Relaxed surfaces of CRe5N (P-6m2)

Miller indices refer to the conventional cell with roughly a = 2.8 Å, c = 24.0 Å. A slab's termination, or an adsorbate's site, needn't be the most stable one. Unless it was free, the lattice is the bulk crystal's, which may come from another functional.

A (0001) slab with Re2 beyond the crystal's formula (C6N6Re32), relaxed in r2SCAN:
44
Lattice="2.8347 0 0 0 4.9099 0 0 0 52.6478" pbc="T T F"
N 1.417 0.68 7.556
Re 0 1.651 8.554
Re 1.417 4.025 8.652
Re 1.417 0.797 10.738
Re 0 3.322 10.799
Re 0 1.642 12.929
Re 1.417 4.103 12.932
C 1.417 0.829 14.323
C 0 3.279 14.343
Re 0 1.646 15.711
Re 1.417 4.099 15.708
Re 1.417 0.83 17.897
Re 0 3.279 17.895
Re 0 1.647 20.018
Re 1.417 4.099 20.022
N 1.417 0.827 21.401
N 0 3.281 21.398
Re 0 1.644 22.841
Re 1.417 4.098 22.844
Re 1.417 0.826 24.933
Re 0 3.28 24.934
C 0 1.644 26.324
C 1.417 4.098 26.324
Re 1.417 0.826 27.715
Re 0 3.28 27.714
Re 0 1.644 29.807
Re 1.417 4.098 29.804
N 1.417 0.827 31.247
N 0 3.281 31.25
Re 0 1.647 32.63
Re 1.417 4.099 32.626
Re 1.417 0.83 34.751
Re 0 3.279 34.752
Re 0 1.646 36.936
Re 1.417 4.099 36.94
C 1.417 0.829 38.325
C 0 3.279 38.305
Re 0 1.642 39.719
Re 1.417 4.103 39.716
Re 0 3.322 41.849
Re 1.417 0.797 41.91
Re 1.417 4.025 43.996
Re 0 1.651 44.094
N 1.417 0.68 45.092
